Relaxed structures: amorphous BeZrO3 on 4H-SiC

The learned potential PET-MAD made the insulator by melting and quenching. DFT then relaxed each cell, the stacks only partly.

A periodic stack with two interfaces, and hydrogen caps where the channel is cut (Be22C120H24O78Si120Zr22), relaxed in r2SCAN:
386
Lattice="9.2284 5.328 0 -9.2284 5.328 0 0 0 43.9226" pbc="T T T"
Si -1.507 2.665 0.011
Si 1.518 2.661 -0.002
Si 4.576 2.692 0.046
Si -6.124 5.336 0.021
Si 0.068 5.338 0.005
Si 3.101 5.332 0.037
Si 6.135 5.29 0.045
Si -3.037 5.35 -0.002
Si 1.544 8.009 0.061
C -1.509 9.736 0.527
C -3.039 1.756 0.635
C -0.003 1.754 0.627
C 3.065 1.776 0.639
C 1.563 4.43 0.641
C -7.668 4.456 0.635
C -4.575 4.452 0.613
C -1.504 4.451 0.607
C -3.078 7.12 0.579
C 0.016 7.104 0.648
C 3.112 7.137 0.586
C 4.619 4.434 0.712
Si -0.004 1.768 2.515
Si 3.072 1.778 2.519
Si -7.688 4.446 2.521
Si -4.607 4.441 2.511
Si -1.53 4.441 2.508
Si 1.543 4.435 2.517
Si -3.075 7.107 2.497
Si -0.001 7.103 2.518
Si 3.085 7.111 2.504
Si 6.159 7.099 2.518
Si -1.53 9.757 2.48
Si 4.613 4.436 2.55
C -1.538 0.888 3.142
C 1.538 0.888 3.142
C -6.152 3.552 3.142
C -3.076 3.552 3.142
C 0 3.552 3.142
C 3.076 3.552 3.142
C 6.152 3.552 3.142
C -4.614 6.216 3.142
C -1.538 6.216 3.142
C 1.538 6.216 3.142
C 4.614 6.216 3.142
C 0 8.88 3.142
Si -1.538 0.888 5.036
Si 1.538 0.888 5.036
Si -6.152 3.552 5.036
Si -3.076 3.552 5.036
Si 0 3.552 5.036
Si 3.076 3.552 5.036
Si 6.152 3.552 5.036
Si -4.614 6.216 5.036
Si -1.538 6.216 5.036
Si 1.538 6.216 5.036
Si 4.614 6.216 5.036
Si 0 8.88 5.036
C -3.076 1.776 5.666
C 0 1.776 5.666
C 3.076 1.776 5.666
C -7.69 4.44 5.666
C -4.614 4.44 5.666
C -1.538 4.44 5.666
C 1.538 4.44 5.666
C 4.614 4.44 5.666
C 7.69 4.44 5.666
C -3.076 7.104 5.666
C 0 7.104 5.666
C 3.076 7.104 5.666
Si -3.076 1.776 7.554
Si 0 1.776 7.554
Si 3.076 1.776 7.554
Si -7.69 4.44 7.554
Si -4.614 4.44 7.554
Si -1.538 4.44 7.554
Si 1.538 4.44 7.554
Si 4.614 4.44 7.554
Si 7.69 4.44 7.554
Si -3.076 7.104 7.554
Si 0 7.104 7.554
Si 3.076 7.104 7.554
C 0 0 8.178
C -4.614 2.664 8.178
C -1.538 2.664 8.178
C 1.538 2.664 8.178
C 4.614 2.664 8.178
C -6.152 5.328 8.178
C -3.076 5.328 8.178
C 0 5.328 8.178
C 3.076 5.328 8.178
C 6.152 5.328 8.178
C -1.538 7.992 8.178
C 1.538 7.992 8.178
Si 0 0 10.071
Si -4.614 2.664 10.071
Si -1.538 2.664 10.071
Si 1.538 2.664 10.071
Si 4.614 2.664 10.071
Si -6.152 5.328 10.071
Si -3.076 5.328 10.071
Si 0 5.328 10.071
Si 3.076 5.328 10.071
Si 6.152 5.328 10.071
Si -1.538 7.992 10.071
Si 1.538 7.992 10.071
C -3.076 1.776 10.702
C 0 1.776 10.702
C 3.076 1.776 10.702
C -7.69 4.44 10.702
C -4.614 4.44 10.702
C -1.538 4.44 10.702
C 1.538 4.44 10.702
C 4.614 4.44 10.702
C 7.69 4.44 10.702
C -3.076 7.104 10.702
C 0 7.104 10.702
C 3.076 7.104 10.702
H -3.076 1.776 11.772
H 0 1.776 11.772
H 3.076 1.776 11.772
H -7.69 4.44 11.772
H -4.614 4.44 11.772
H -1.538 4.44 11.772
H 1.538 4.44 11.772
H 4.614 4.44 11.772
H 7.69 4.44 11.772
H -3.076 7.104 11.772
H 0 7.104 11.772
H 3.076 7.104 11.772
H -3.076 1.776 15.632
H 0 1.776 15.632
H 3.076 1.776 15.632
H -7.69 4.44 15.632
H -4.614 4.44 15.632
H -1.538 4.44 15.632
H 1.538 4.44 15.632
H 4.614 4.44 15.632
H 7.69 4.44 15.632
H -3.076 7.104 15.632
H 0 7.104 15.632
H 3.076 7.104 15.632
C -3.076 1.776 16.702
C 0 1.776 16.702
C 3.076 1.776 16.702
C -7.69 4.44 16.702
C -4.614 4.44 16.702
C -1.538 4.44 16.702
C 1.538 4.44 16.702
C 4.614 4.44 16.702
C 7.69 4.44 16.702
C -3.076 7.104 16.702
C 0 7.104 16.702
C 3.076 7.104 16.702
Si 0 0 17.333
Si -4.614 2.664 17.333
Si -1.538 2.664 17.333
Si 1.538 2.664 17.333
Si 4.614 2.664 17.333
Si -6.152 5.328 17.333
Si -3.076 5.328 17.333
Si 0 5.328 17.333
Si 3.076 5.328 17.333
Si 6.152 5.328 17.333
Si -1.538 7.992 17.333
Si 1.538 7.992 17.333
C 0 0 19.227
C -4.614 2.664 19.227
C -1.538 2.664 19.227
C 1.538 2.664 19.227
C 4.614 2.664 19.227
C -6.152 5.328 19.227
C -3.076 5.328 19.227
C 0 5.328 19.227
C 3.076 5.328 19.227
C 6.152 5.328 19.227
C -1.538 7.992 19.227
C 1.538 7.992 19.227
Si -3.076 1.776 19.85
Si 0 1.776 19.85
Si 3.076 1.776 19.85
Si -7.69 4.44 19.85
Si -4.614 4.44 19.85
Si -1.538 4.44 19.85
Si 1.538 4.44 19.85
Si 4.614 4.44 19.85
Si 7.69 4.44 19.85
Si -3.076 7.104 19.85
Si 0 7.104 19.85
Si 3.076 7.104 19.85
C -3.076 1.776 21.738
C 0 1.776 21.738
C 3.076 1.776 21.738
C -7.69 4.44 21.738
C -4.614 4.44 21.738
C -1.538 4.44 21.738
C 1.538 4.44 21.738
C 4.614 4.44 21.738
C 7.69 4.44 21.738
C -3.076 7.104 21.738
C 0 7.104 21.738
C 3.076 7.104 21.738
Si -1.538 0.888 22.369
Si 1.538 0.888 22.369
Si -6.152 3.552 22.369
Si -3.076 3.552 22.369
Si 0 3.552 22.369
Si 3.076 3.552 22.369
Si 6.152 3.552 22.369
Si -4.614 6.216 22.369
Si -1.538 6.216 22.369
Si 1.538 6.216 22.369
Si 4.614 6.216 22.369
Si 0 8.88 22.369
C -1.538 0.888 24.262
C 1.538 0.888 24.262
C -6.152 3.552 24.262
C -3.076 3.552 24.262
C 0 3.552 24.262
C 3.076 3.552 24.262
C 6.152 3.552 24.262
C -4.614 6.216 24.262
C -1.538 6.216 24.262
C 1.538 6.216 24.262
C 4.614 6.216 24.262
C 0 8.88 24.262
Si -0.012 1.774 24.894
Si 3.065 1.778 24.917
Si -7.683 4.436 24.896
Si -4.613 4.443 24.898
Si -1.539 4.443 24.906
Si 1.529 4.43 24.909
Si 4.613 4.439 24.855
Si 7.685 4.442 24.874
Si -3.073 7.112 24.877
Si -0.001 7.088 24.902
Si 3.071 7.111 24.881
Si 6.149 7.1 24.896
C 4.589 4.442 26.696
C 7.676 4.447 26.742
C -0.06 1.768 26.787
C 3.041 1.781 26.85
C -1.556 4.447 26.814
C 1.509 4.41 26.832
C -4.609 4.457 26.792
C -3.077 7.141 26.757
C -0.011 7.06 26.802
C 3.049 7.119 26.761
C 6.116 7.093 26.789
C 1.547 9.761 26.778
Si 3.066 5.334 27.3
Si -0.012 10.634 27.332
Si -1.617 2.663 27.424
Si 4.604 2.695 27.351
Si 6.118 5.303 27.404
Si -3.085 5.387 27.386
Si -1.513 8.02 27.365
Si 1.513 7.977 27.421
Si 4.583 7.999 27.39
Si 1.458 2.619 27.48
Si -6.146 5.322 27.462
Si -0.014 5.285 27.498
O 3.219 5.342 28.926
O 4.746 2.881 28.99
O 5.945 5.157 29.001
O -3.035 5.661 29.019
O 1.374 7.95 29.05
O 4.561 8.015 29.028
O -1.341 8.14 29.013
O 0.039 10.449 28.973
O 1.076 2.508 29.113
O -1.702 2.786 29.094
O -6.048 5.34 29.081
O -0.015 5.017 29.196
Be 4.559 4.464 29.453
Be 0.118 8.829 29.599
Be -0.17 3.401 29.725
Be -3.313 2.744 29.992
Be -2.298 5.016 30.26
Zr -2.942 7.533 30.315
Zr 0.423 0.942 30.631
Be 0.035 5.946 30.592
Zr 3.349 6.665 30.554
O -3.257 4.053 30.913
Zr -5.202 4.927 30.883
O 4.257 4.685 30.96
O -1.476 6.137 30.965
O 5.358 7.036 31.023
O 0.188 9.181 31.141
O -0.227 2.896 31.262
O 2.958 8.54 31.317
O -4.442 6.804 31.423
O 1.307 6.243 31.488
O -7.249 5.588 31.584
O 7.895 5.857 31.721
O -2.48 8.869 31.722
Be 1.622 9.297 31.84
Zr 5.745 5.414 32.047
Be -1.031 9.553 32.044
O 3.654 6.142 32.872
Zr -1.37 2.514 33.014
O -4.963 5.081 33.046
Be -4.638 6.719 33.087
Zr 1.906 6.73 33.427
O 1.58 8.818 33.408
Be -2.575 8.548 33.451
O -1.153 9.264 33.637
O 6.187 6.836 33.686
O -3.135 7.091 33.773
O 5.444 4.295 33.85
O -0.174 1.495 34.075
O 3.576 2.323 34.06
O -1.655 4.195 34.118
Zr -5.916 4.259 34.511
Be 4.355 3.484 34.622
Zr 0.166 10.218 34.793
Be 2.318 1.949 34.887
O -7.179 5.757 34.862
O 1.536 5.561 35.049
Zr -2.364 5.765 35.035
Zr 4.833 6.114 35.007
O 3.482 7.582 34.967
O -0.81 6.909 35.331
O -4.366 5.063 35.646
O 4.174 4.331 35.935
O 1.644 2.853 36.036
Be 1.159 4.332 35.974
O 1.193 8.841 35.98
O 8.755 5.227 36.695
O 5.842 6.645 36.668
Zr 0.666 6.897 36.653
Be -3.019 2.74 37.067
O 0.317 4.877 37.227
Be 4.09 3.626 37.305
O -2.415 5.928 37.423
O -1.508 2.727 37.466
Zr -4.777 5.617 37.548
O -6.807 5.861 37.561
O -4.366 7.601 37.566
O -3.754 3.792 37.85
O 2.221 7.902 37.921
Zr 7.463 5.986 38.024
O -0.482 7.981 37.95
Zr 1.026 9.585 38.049
Zr 1.453 2.438 38.113
O 2.913 3.896 38.318
O 6.492 4.302 38.287
Zr -1.491 4.413 38.633
Zr -2.448 7.716 38.575
O 0.206 0.771 38.965
Be 2.858 7.293 39.133
Be -4.22 3.689 39.395
O 0.103 3.379 39.54
Be 3.085 4.855 39.535
O -5.042 5.072 39.548
O 4.243 7.637 39.648
O 2.076 6.067 39.767
O -1.983 1.153 40.045
O 2.234 1.866 40.006
O -1.198 6.202 39.961
O -2.777 3.746 40.146
O 0.852 8.87 40.095
O 4.444 4.865 40.266
O -3.436 7.202 40.294
Zr 0.051 1.868 40.904
Zr -5.364 6.575 40.891
Zr 5.449 6.569 40.869
Zr 0.548 6.782 40.89
Be -2.304 6.603 41.275
Be 0.94 9.418 41.519
Be -2.782 3.776 41.697
Be 4.394 4.378 41.791
O -9.044 5.31 42.192
O -2.932 5.319 42.242
O -1.453 7.647 42.186
O 1.31 2.578 42.312
O -1.523 2.747 42.258
O -4.147 2.789 42.285
O 4.397 2.831 42.321
O 5.886 5.179 42.348
O -6.089 5.377 42.306
O 0.24 5.451 42.307
O 1.402 8.142 42.34
O 3.26 5.313 42.365
Si -1.51 7.931 43.816
Si -4.532 2.684 43.909
Si -9.191 5.324 43.885

A periodic stack with two interfaces, and hydrogen caps where the channel is cut (Be22C120H24O78Si120Zr22), relaxed in r2SCAN:
386
Lattice="9.2284 5.328 0 -9.2284 5.328 0 0 0 44.3636" pbc="T T T"
Si -4.54 2.68 0.034
Si 6.171 5.276 0.024
Si -0.016 10.629 0.024
Si 1.536 2.614 0.051
C -3.038 1.754 0.598
C -0.023 1.762 0.623
C -4.619 4.441 0.641
C 1.56 4.423 0.595
C 4.622 4.402 0.636
C -1.53 4.45 0.604
C -6.144 7.068 0.622
C -3.064 7.104 0.563
C 0.013 7.089 0.598
C 3.116 7.089 0.568
C 1.541 9.741 0.609
C -1.527 9.735 0.66
Si -3.063 1.772 2.503
Si -0.013 1.774 2.51
Si -4.618 4.442 2.52
Si -1.535 4.441 2.499
Si 1.543 4.438 2.502
Si 4.613 4.429 2.515
Si -6.148 7.095 2.511
Si -3.073 7.106 2.491
Si -0.002 7.103 2.503
Si 3.085 7.101 2.499
Si -1.536 9.759 2.525
Si 1.54 9.762 2.507
C -1.538 0.888 3.142
C 1.538 0.888 3.142
C -6.152 3.552 3.142
C -3.076 3.552 3.142
C 0 3.552 3.142
C 3.076 3.552 3.142
C 6.152 3.552 3.142
C -4.614 6.216 3.142
C -1.538 6.216 3.142
C 1.538 6.216 3.142
C 4.614 6.216 3.142
C 0 8.88 3.142
Si -1.538 0.888 5.036
Si 1.538 0.888 5.036
Si -6.152 3.552 5.036
Si -3.076 3.552 5.036
Si 0 3.552 5.036
Si 3.076 3.552 5.036
Si 6.152 3.552 5.036
Si -4.614 6.216 5.036
Si -1.538 6.216 5.036
Si 1.538 6.216 5.036
Si 4.614 6.216 5.036
Si 0 8.88 5.036
C -3.076 1.776 5.666
C 0 1.776 5.666
C 3.076 1.776 5.666
C -7.69 4.44 5.666
C -4.614 4.44 5.666
C -1.538 4.44 5.666
C 1.538 4.44 5.666
C 4.614 4.44 5.666
C 7.69 4.44 5.666
C -3.076 7.104 5.666
C 0 7.104 5.666
C 3.076 7.104 5.666
Si -3.076 1.776 7.554
Si 0 1.776 7.554
Si 3.076 1.776 7.554
Si -7.69 4.44 7.554
Si -4.614 4.44 7.554
Si -1.538 4.44 7.554
Si 1.538 4.44 7.554
Si 4.614 4.44 7.554
Si 7.69 4.44 7.554
Si -3.076 7.104 7.554
Si 0 7.104 7.554
Si 3.076 7.104 7.554
C 0 0 8.178
C -4.614 2.664 8.178
C -1.538 2.664 8.178
C 1.538 2.664 8.178
C 4.614 2.664 8.178
C -6.152 5.328 8.178
C -3.076 5.328 8.178
C 0 5.328 8.178
C 3.076 5.328 8.178
C 6.152 5.328 8.178
C -1.538 7.992 8.178
C 1.538 7.992 8.178
Si 0 0 10.071
Si -4.614 2.664 10.071
Si -1.538 2.664 10.071
Si 1.538 2.664 10.071
Si 4.614 2.664 10.071
Si -6.152 5.328 10.071
Si -3.076 5.328 10.071
Si 0 5.328 10.071
Si 3.076 5.328 10.071
Si 6.152 5.328 10.071
Si -1.538 7.992 10.071
Si 1.538 7.992 10.071
C -3.076 1.776 10.702
C 0 1.776 10.702
C 3.076 1.776 10.702
C -7.69 4.44 10.702
C -4.614 4.44 10.702
C -1.538 4.44 10.702
C 1.538 4.44 10.702
C 4.614 4.44 10.702
C 7.69 4.44 10.702
C -3.076 7.104 10.702
C 0 7.104 10.702
C 3.076 7.104 10.702
H -3.076 1.776 11.772
H 0 1.776 11.772
H 3.076 1.776 11.772
H -7.69 4.44 11.772
H -4.614 4.44 11.772
H -1.538 4.44 11.772
H 1.538 4.44 11.772
H 4.614 4.44 11.772
H 7.69 4.44 11.772
H -3.076 7.104 11.772
H 0 7.104 11.772
H 3.076 7.104 11.772
H -3.076 1.776 15.632
H 0 1.776 15.632
H 3.076 1.776 15.632
H -7.69 4.44 15.632
H -4.614 4.44 15.632
H -1.538 4.44 15.632
H 1.538 4.44 15.632
H 4.614 4.44 15.632
H 7.69 4.44 15.632
H -3.076 7.104 15.632
H 0 7.104 15.632
H 3.076 7.104 15.632
C -3.076 1.776 16.702
C 0 1.776 16.702
C 3.076 1.776 16.702
C -7.69 4.44 16.702
C -4.614 4.44 16.702
C -1.538 4.44 16.702
C 1.538 4.44 16.702
C 4.614 4.44 16.702
C 7.69 4.44 16.702
C -3.076 7.104 16.702
C 0 7.104 16.702
C 3.076 7.104 16.702
Si 0 0 17.333
Si -4.614 2.664 17.333
Si -1.538 2.664 17.333
Si 1.538 2.664 17.333
Si 4.614 2.664 17.333
Si -6.152 5.328 17.333
Si -3.076 5.328 17.333
Si 0 5.328 17.333
Si 3.076 5.328 17.333
Si 6.152 5.328 17.333
Si -1.538 7.992 17.333
Si 1.538 7.992 17.333
C 0 0 19.227
C -4.614 2.664 19.227
C -1.538 2.664 19.227
C 1.538 2.664 19.227
C 4.614 2.664 19.227
C -6.152 5.328 19.227
C -3.076 5.328 19.227
C 0 5.328 19.227
C 3.076 5.328 19.227
C 6.152 5.328 19.227
C -1.538 7.992 19.227
C 1.538 7.992 19.227
Si -3.076 1.776 19.85
Si 0 1.776 19.85
Si 3.076 1.776 19.85
Si -7.69 4.44 19.85
Si -4.614 4.44 19.85
Si -1.538 4.44 19.85
Si 1.538 4.44 19.85
Si 4.614 4.44 19.85
Si 7.69 4.44 19.85
Si -3.076 7.104 19.85
Si 0 7.104 19.85
Si 3.076 7.104 19.85
C -3.076 1.776 21.738
C 0 1.776 21.738
C 3.076 1.776 21.738
C -7.69 4.44 21.738
C -4.614 4.44 21.738
C -1.538 4.44 21.738
C 1.538 4.44 21.738
C 4.614 4.44 21.738
C 7.69 4.44 21.738
C -3.076 7.104 21.738
C 0 7.104 21.738
C 3.076 7.104 21.738
Si -1.538 0.888 22.368
Si 1.538 0.888 22.368
Si -6.152 3.552 22.368
Si -3.076 3.552 22.368
Si 0 3.552 22.368
Si 3.076 3.552 22.368
Si 6.152 3.552 22.368
Si -4.614 6.216 22.368
Si -1.538 6.216 22.368
Si 1.538 6.216 22.368
Si 4.614 6.216 22.368
Si 0 8.88 22.368
C -1.538 0.888 24.262
C 1.538 0.888 24.262
C -6.152 3.552 24.262
C -3.076 3.552 24.262
C 0 3.552 24.262
C 3.076 3.552 24.262
C 6.152 3.552 24.262
C -4.614 6.216 24.262
C -1.538 6.216 24.262
C 1.538 6.216 24.262
C 4.614 6.216 24.262
C 0 8.88 24.262
Si -3.071 1.776 24.891
Si 0.007 1.776 24.901
Si -4.611 4.442 24.888
Si -1.546 4.436 24.872
Si 1.544 4.445 24.878
Si 4.6 4.446 24.921
Si 7.689 4.446 24.931
Si -6.15 7.101 24.89
Si -3.087 7.096 24.888
Si 0.001 7.104 24.887
Si 3.072 7.116 24.918
Si 1.53 9.772 24.912
C -1.557 4.432 26.741
C -3.059 1.783 26.773
C 0.029 1.798 26.811
C -7.721 4.47 26.821
C -4.612 4.452 26.768
C 1.541 4.468 26.75
C 4.559 4.467 26.844
C -6.148 7.1 26.781
C -3.113 7.09 26.768
C -0.011 7.104 26.769
C 3.06 7.17 26.837
C 7.675 4.458 26.876
Si -0.018 5.314 27.317
Si -4.575 2.694 27.397
Si -1.517 2.665 27.39
Si 1.588 2.709 27.38
Si 4.603 2.669 27.408
Si -6.149 5.318 27.405
Si -3.076 5.306 27.423
Si -1.572 7.955 27.377
Si 0 0.046 27.497
Si 2.999 5.417 27.48
Si 6.098 5.359 27.462
Si 1.469 8.041 27.472
O -0.116 5.076 28.939
O -4.363 2.771 29.028
O 1.814 2.857 29.029
O -6.037 5.234 29.033
O -1.708 7.707 28.955
O 4.562 2.635 29.08
O -1.338 2.718 29.061
O -2.95 5.099 29.09
O 5.897 5.495 29.073
O 2.698 5.652 29.117
O 1.266 8.113 29.11
O 0.046 0.219 29.185
Be -1.525 4.411 29.559
Be 3.202 2.843 29.828
Be -0.356 1.663 29.885
Be 2.14 7.051 29.992
Be 0.263 9.441 30.197
Zr -4.919 4.406 30.44
Zr 1.127 4.423 30.515
Zr -2.906 7.781 30.509
Zr 5.18 6.622 30.593
O 3.262 7.87 30.815
O -1.178 9.194 30.902
O 2.954 3.651 31.117
O -1.066 4.527 31.075
O 0.158 2.373 31.212
O -4.457 6.246 31.261
O 1.386 6.246 31.287
O -3.406 3.27 31.54
O 5.577 4.065 31.492
O 6.99 6.369 31.552
O 1.106 9.36 31.597
Be 7.059 4.782 31.812
Be 4.071 4.266 32.09
O -2.022 6.913 32.082
Be -1.419 5.542 32.179
O 4.121 5.971 32.278
Be -0.331 9.053 32.322
Zr -1.4 2.778 32.436
Zr 1.95 7.851 32.687
O -5.502 4.051 32.783
Be -4.722 6.45 32.759
Be -4.181 3.299 32.908
O -1.558 9.711 33.243
O 0.055 7.736 33.277
O -1.306 4.689 33.444
O -6.077 6.498 33.515
Be -6.462 5.043 33.561
O 3.938 3.927 33.674
O -3.571 2.357 33.921
O -3.783 6.848 33.92
Zr -1.973 7.901 34.04
Zr 4.401 5.866 34.317
O 1.732 9.603 34.351
O -1.006 2.271 34.529
Be -0.745 5.242 34.731
O 2.624 6.703 34.693
Be -2.444 1.827 34.861
Zr 3.94 2.402 35.033
O -1.333 6.476 35.426
O 0.479 4.693 35.466
O -3.277 8.567 35.575
O 1.79 1.649 35.689
O 6.083 6.059 35.678
Zr -8.344 4.979 36.019
O 3.809 4.758 36.067
O -0.726 9.039 36.175
Zr 0.325 2.785 36.331
Zr 1.968 5.706 36.506
Zr 5.67 4.606 37.047
O -0.367 1.008 37.092
Zr -1.241 7.421 37.185
O -5.157 7.544 37.24
O -7.228 4.244 37.428
O 1.782 3.835 37.476
O 0.666 6.917 37.636
O -2.858 5.928 37.786
O -1.357 3.148 37.942
Be 3.2 3.324 37.909
Be -1.491 1.544 38.023
O 3.221 6.715 38.002
Be -3.942 7.1 38.164
O -2.772 8.398 38.196
O 6.59 5.946 38.542
O 4.166 4.326 38.688
Zr 2.07 8.244 38.859
Be 3.824 5.78 39.03
Zr -1.947 4.721 39.091
O -1.433 6.995 39.785
Be -2.66 8.004 39.763
Be 6.102 5.45 39.898
O -4.109 7.179 39.979
O -0.286 4.859 40.212
O -6.492 5.914 40.159
O 0.586 8.947 40.208
O -5.75 3.408 40.317
O 0.055 1.592 40.427
O 4.617 5.951 40.418
O 1.836 6.612 40.364
O -3.193 4.157 40.518
O 2.371 3.587 40.555
O 6.479 4.062 40.582
Zr 4.173 3.839 41.116
Zr -8.143 5.371 41.13
Zr -4.851 5.484 41.065
Zr 0.006 6.856 41.19
Zr 0.494 3.316 41.275
Zr 3.347 7.2 41.637
Be -2.168 9.374 42.048
Be -2.91 3.711 42.102
O -1.587 2.939 42.636
O -1.431 8.076 42.637
O -4.358 2.789 42.729
O -6.234 5.246 42.668
O -3.236 5.191 42.723
O 0.092 5.347 42.681
O 3.295 5.288 42.676
O 1.603 7.827 42.691
O -4.713 7.909 42.668
O 1.447 2.494 42.808
O 6.199 5.061 42.783
O -0.07 10.532 42.769
Si -1.523 2.688 44.289
Si -6.166 5.298 44.334
Si 0.023 5.317 44.333
Si 3.125 5.28 44.338
Si -4.628 7.962 44.325
Si -1.508 7.989 44.323
Si 1.55 7.964 44.35
Si -3.09 5.323 44.358
